Relaxed structures: P63/mmc Cr2AlC(0001) on I41/amd In2S3(001)

17 cells of Cr2AlC(0001) on 2 of In2S3(001), with [5-4-10] along [010]; the film is strained by +2.8% and −3.3% in the plane and +0.0% along its normal. The learned potential PET-MAD placed the film on the substrate, for up to three pairs of terminations. DFT then relaxed up to 6 Å on each side of the interface, with the rest of the substrate held and the rest of the film rigid, and the same atoms of each slab alone.

The interface (34 Al, 34 C, 68 Cr, 48 In and 72 S atoms), relaxed in r2SCAN+rVV10:
256
Lattice="7.6427 0 0 0 15.2855 0 0 0 48" pbc="T T F"
S 2.119 3.824 6.55
S 5.523 3.818 6.553
S 2.119 11.466 6.55
S 5.523 11.461 6.553
S 5.576 0 6.99
S 2.061 7.64 6.989
S 5.576 7.642 6.99
S 2.061 15.283 6.989
In 3.817 1.911 7.116
In 3.82 5.731 7.113
In 3.817 9.553 7.116
In 3.82 13.374 7.113
In -0.001 3.821 7.882
In -0.001 11.464 7.882
In 1.831 0 9.527
In 5.814 0.002 9.527
S 0.002 1.899 9.534
S 7.642 5.744 9.532
In 1.831 7.642 9.527
In 5.814 7.644 9.527
S 0.002 9.542 9.534
S 7.642 13.387 9.532
S 3.823 1.803 9.639
S 3.821 5.841 9.639
S 3.823 9.446 9.639
S 3.821 13.484 9.639
In 3.821 3.821 11.018
In 3.821 11.464 11.018
S 1.841 0 12.087
S 5.802 0 12.087
S 1.841 7.643 12.087
S 5.802 7.643 12.087
In 0 1.763 12.22
In 0 5.88 12.22
In 0 9.406 12.22
In 0 13.522 12.22
S 1.741 3.821 12.363
S 5.902 3.821 12.363
S 1.741 11.464 12.363
S 5.902 11.464 12.363
S 0 2.08 14.84
S 0 5.562 14.84
S 0 9.723 14.84
S 0 13.205 14.84
In 2.058 3.821 14.983
In 5.584 3.821 14.983
In 2.058 11.464 14.983
In 5.584 11.464 14.983
S 3.821 1.98 15.116
S 3.821 5.662 15.116
S 3.821 9.623 15.116
S 3.821 13.305 15.116
In 0 0 16.184
In 0 7.643 16.184
S 1.961 3.821 17.633
S 5.682 3.821 17.633
S 1.961 11.464 17.633
S 5.682 11.464 17.633
S 1.961 0 17.692
S 5.682 0 17.692
In 3.821 1.911 17.663
In 3.821 5.732 17.663
S 1.961 7.643 17.692
S 5.682 7.643 17.692
In 3.821 9.553 17.663
In 3.821 13.375 17.663
In 0 3.821 19.14
In 0 11.464 19.14
S 3.821 1.841 20.209
S 3.821 5.802 20.209
S 3.821 9.484 20.209
S 3.821 13.445 20.209
In 2.058 0 20.342
In 5.584 0 20.342
In 2.058 7.643 20.342
In 5.584 7.643 20.342
S 0 1.741 20.485
S 0 5.902 20.485
S 0 9.384 20.485
S 0 13.544 20.485
S 1.741 0 22.962
S 5.902 0 22.962
S 1.741 7.643 22.962
S 5.902 7.643 22.962
In 0 2.058 23.105
In 0 5.584 23.105
In 0 9.701 23.105
In 0 13.227 23.105
S 1.841 3.821 23.238
S 5.802 3.821 23.238
S 1.841 11.464 23.238
S 5.802 11.464 23.238
In 3.818 7.62 24.32
In 3.796 0.024 24.361
In 1.986 3.799 25.686
In 1.89 11.504 25.693
S 0.072 2.001 25.762
In 5.738 3.785 25.798
S 0.113 5.625 25.77
S 0.035 9.682 25.817
In 5.642 11.47 25.79
S 7.59 13.299 25.762
S 3.791 1.894 26.021
S 3.876 5.721 25.967
S 3.801 9.502 25.966
S 3.713 13.402 26.015
In 1.133 7.651 27.018
In 0.654 15.283 27.171
In 3.869 7.502 28.222
In 3.119 0.008 28.472
In 4.678 11.454 28.49
In 5.545 3.75 28.587
S 6.252 1.009 29.06
S 2.503 2.768 29.123
S 2.035 5.579 29.131
S 6.861 6.409 29.12
S 6.483 9.376 29.144
S 1.801 12.611 29.112
S 6.562 13.324 29.132
S 2.136 9.673 29.152
Cr 0.885 6.652 30.749
Cr 6.002 7.74 30.73
Cr 2.752 11.296 30.703
Cr 7.162 14.911 30.745
Cr 4.641 0.531 30.803
Cr 1.539 4.08 30.766
Cr 6.342 5.062 30.848
Cr 3.519 5.906 30.804
Cr 0.479 9.527 30.76
Cr 0.129 12.281 30.767
Cr 2.333 13.95 30.837
Cr 1.927 1.485 30.872
Cr 6.743 2.262 30.869
Cr 4.033 3.172 30.859
Cr 3.186 8.655 30.867
Cr 5.521 10.375 30.917
Cr 5.109 13.083 30.865
C 5.253 6.212 31.826
C 7.538 8.006 31.847
C 3.988 14.299 31.838
C 1.248 15.198 31.769
C 3.518 1.696 31.924
C 0.781 2.591 31.872
C 5.722 3.507 31.875
C 3.035 4.399 31.922
C 0.348 5.294 31.895
C 2.593 7.112 31.867
C 4.84 8.913 31.884
C 2.165 9.821 31.925
C 7.154 10.742 31.881
C 4.41 11.602 31.874
C 1.74 12.487 31.926
C 6.688 13.419 31.948
C 6.204 0.803 31.966
Cr 2.909 0.191 32.938
Cr 0.235 1.093 32.944
Cr 7.394 3.815 32.925
Cr 4.677 4.725 32.933
Cr 4.261 7.41 32.92
Cr 1.5 8.282 32.9
Cr 3.373 12.805 32.946
Cr 0.672 13.727 32.931
Cr 5.139 2.019 32.983
Cr 2.434 2.902 33.01
Cr 1.982 5.614 32.978
Cr 6.916 6.517 32.955
Cr 6.521 9.212 32.971
Cr 3.803 10.114 32.958
Cr 1.111 11.005 32.962
Cr 6.07 11.903 32.972
Cr 5.585 14.597 32.977
Al 4.499 0.517 35.043
Al 1.812 1.401 35.043
Al 6.773 2.311 35.036
Al 4.064 3.226 35.049
Al 1.348 4.119 35.045
Al 6.305 5.01 35.03
Al 3.612 5.919 35.039
Al 0.898 6.822 35.039
Al 5.847 7.708 35.037
Al 3.152 8.602 35.032
Al 0.471 9.506 35.043
Al 5.412 10.407 35.047
Al 2.72 11.308 35.042
Al 0.026 12.216 35.043
Al 4.961 13.099 35.048
Al 2.269 14.002 35.044
Al 7.219 14.904 35.043
Cr 2.897 0.216 37.118
Cr 0.2 1.115 37.118
Cr 5.145 2.014 37.118
Cr 2.447 2.913 37.118
Cr 7.393 3.812 37.118
Cr 4.695 4.712 37.118
Cr 1.998 5.611 37.118
Cr 6.943 6.51 37.118
Cr 4.246 7.409 37.118
Cr 1.548 8.308 37.118
Cr 6.494 9.207 37.118
Cr 3.796 10.106 37.118
Cr 1.099 11.006 37.118
Cr 6.044 11.905 37.118
Cr 3.347 12.804 37.118
Cr 0.649 13.703 37.118
Cr 5.595 14.602 37.118
C 6.21 0.815 38.2
C 3.512 1.714 38.2
C 0.815 2.614 38.2
C 5.76 3.513 38.2
C 3.063 4.412 38.2
C 0.365 5.311 38.2
C 5.311 6.21 38.2
C 2.613 7.109 38.2
C 7.558 8.008 38.2
C 4.861 8.908 38.2
C 2.163 9.807 38.2
C 7.109 10.706 38.2
C 4.411 11.605 38.2
C 1.714 12.504 38.2
C 6.659 13.403 38.2
C 3.962 14.303 38.2
C 1.264 15.202 38.2
Cr 4.574 0.514 39.262
Cr 1.876 1.413 39.262
Cr 6.822 2.312 39.262
Cr 4.124 3.212 39.262
Cr 1.427 4.111 39.262
Cr 6.372 5.01 39.262
Cr 3.675 5.909 39.262
Cr 0.977 6.808 39.262
Cr 5.923 7.707 39.262
Cr 3.225 8.606 39.262
Cr 0.528 9.506 39.262
Cr 5.473 10.405 39.262
Cr 2.775 11.304 39.262
Cr 0.078 12.203 39.262
Cr 5.023 13.102 39.262
Cr 2.326 14.001 39.262
Cr 7.271 14.9 39.262
Al 2.937 0.218 41.434
Al 0.239 1.117 41.434
Al 5.185 2.016 41.434
Al 2.487 2.915 41.434
Al 7.433 3.814 41.434
Al 4.735 4.713 41.434
Al 2.038 5.612 41.434
Al 6.983 6.512 41.434
Al 4.286 7.411 41.434
Al 1.588 8.31 41.434
Al 6.533 9.209 41.434
Al 3.836 10.108 41.434
Al 1.139 11.007 41.434
Al 6.084 11.906 41.434
Al 3.386 12.806 41.434
Al 0.689 13.705 41.434
Al 5.634 14.604 41.434

The strained slab of P63/mmc Cr2AlC(0001) alone (34 Al, 34 C and 68 Cr atoms), relaxed in r2SCAN+rVV10:
136
Lattice="7.6427 0 0 0 15.2855 0 0 0 24" pbc="T T F"
Cr 4.545 0.5 6.745
Cr 1.847 1.399 6.745
Cr 6.792 2.298 6.745
Cr 4.095 3.197 6.745
Cr 1.397 4.096 6.745
Cr 6.343 4.995 6.745
Cr 3.645 5.894 6.745
Cr 0.948 6.794 6.745
Cr 5.893 7.693 6.745
Cr 3.196 8.592 6.745
Cr 0.498 9.491 6.745
Cr 5.444 10.39 6.745
Cr 2.746 11.289 6.745
Cr 0.049 12.188 6.745
Cr 4.994 13.088 6.745
Cr 2.297 13.987 6.745
Cr 7.242 14.886 6.745
C 6.181 0.801 7.752
C 3.484 1.7 7.752
C 0.787 2.599 7.752
C 5.732 3.498 7.752
C 3.034 4.397 7.752
C 0.337 5.296 7.752
C 5.282 6.196 7.752
C 2.585 7.095 7.752
C 7.53 7.994 7.752
C 4.833 8.893 7.752
C 2.135 9.792 7.752
C 7.081 10.691 7.752
C 4.383 11.591 7.752
C 1.686 12.49 7.752
C 6.631 13.389 7.752
C 3.934 14.288 7.752
C 1.236 15.187 7.752
Cr 2.888 0.206 8.845
Cr 0.191 1.105 8.845
Cr 5.136 2.004 8.845
Cr 2.439 2.903 8.845
Cr 7.384 3.802 8.845
Cr 4.687 4.702 8.845
Cr 1.989 5.601 8.845
Cr 6.935 6.5 8.845
Cr 4.237 7.399 8.845
Cr 1.54 8.298 8.845
Cr 6.485 9.197 8.845
Cr 3.788 10.096 8.845
Cr 1.09 10.995 8.845
Cr 6.035 11.895 8.845
Cr 3.338 12.794 8.845
Cr 0.641 13.693 8.845
Cr 5.586 14.592 8.845
Al 4.49 0.504 10.927
Al 1.793 1.403 10.927
Al 6.738 2.302 10.927
Al 4.041 3.202 10.927
Al 1.343 4.101 10.927
Al 6.289 5 10.927
Al 3.591 5.899 10.927
Al 0.894 6.798 10.927
Al 5.839 7.697 10.927
Al 3.142 8.597 10.927
Al 0.444 9.496 10.927
Al 5.39 10.395 10.927
Al 2.692 11.294 10.927
Al 7.637 12.193 10.927
Al 4.94 13.092 10.927
Al 2.243 13.991 10.927
Al 7.188 14.89 10.927
Cr 2.874 0.202 13.002
Cr 0.177 1.101 13.002
Cr 5.122 2.001 13.002
Cr 2.425 2.9 13.002
Cr 7.37 3.799 13.002
Cr 4.673 4.698 13.002
Cr 1.975 5.597 13.002
Cr 6.92 6.496 13.002
Cr 4.223 7.396 13.002
Cr 1.526 8.295 13.002
Cr 6.471 9.194 13.002
Cr 3.773 10.093 13.002
Cr 1.076 10.992 13.002
Cr 6.021 11.891 13.002
Cr 3.324 12.79 13.002
Cr 0.626 13.689 13.002
Cr 5.572 14.589 13.002
C 6.187 0.802 14.085
C 3.489 1.701 14.085
C 0.792 2.6 14.085
C 5.737 3.499 14.085
C 3.04 4.398 14.085
C 0.342 5.297 14.085
C 5.288 6.197 14.085
C 2.59 7.096 14.085
C 7.536 7.995 14.085
C 4.838 8.894 14.085
C 2.141 9.793 14.085
C 7.086 10.692 14.085
C 4.389 11.591 14.085
C 1.691 12.491 14.085
C 6.636 13.39 14.085
C 3.939 14.289 14.085
C 1.242 15.188 14.085
Cr 4.551 0.5 15.147
Cr 1.853 1.4 15.147
Cr 6.799 2.299 15.147
Cr 4.101 3.198 15.147
Cr 1.404 4.097 15.147
Cr 6.349 4.996 15.147
Cr 3.652 5.895 15.147
Cr 0.954 6.794 15.147
Cr 5.9 7.694 15.147
Cr 3.202 8.593 15.147
Cr 0.505 9.492 15.147
Cr 5.45 10.391 15.147
Cr 2.753 11.29 15.147
Cr 0.055 12.189 15.147
Cr 5 13.088 15.147
Cr 2.303 13.988 15.147
Cr 7.248 14.887 15.147
Al 2.914 0.204 17.318
Al 0.217 1.103 17.318
Al 5.162 2.002 17.318
Al 2.464 2.901 17.318
Al 7.41 3.801 17.318
Al 4.712 4.7 17.318
Al 2.015 5.599 17.318
Al 6.96 6.498 17.318
Al 4.263 7.397 17.318
Al 1.565 8.296 17.318
Al 6.511 9.195 17.318
Al 3.813 10.095 17.318
Al 1.116 10.994 17.318
Al 6.061 11.893 17.318
Al 3.364 12.792 17.318
Al 0.666 13.691 17.318
Al 5.612 14.59 17.318
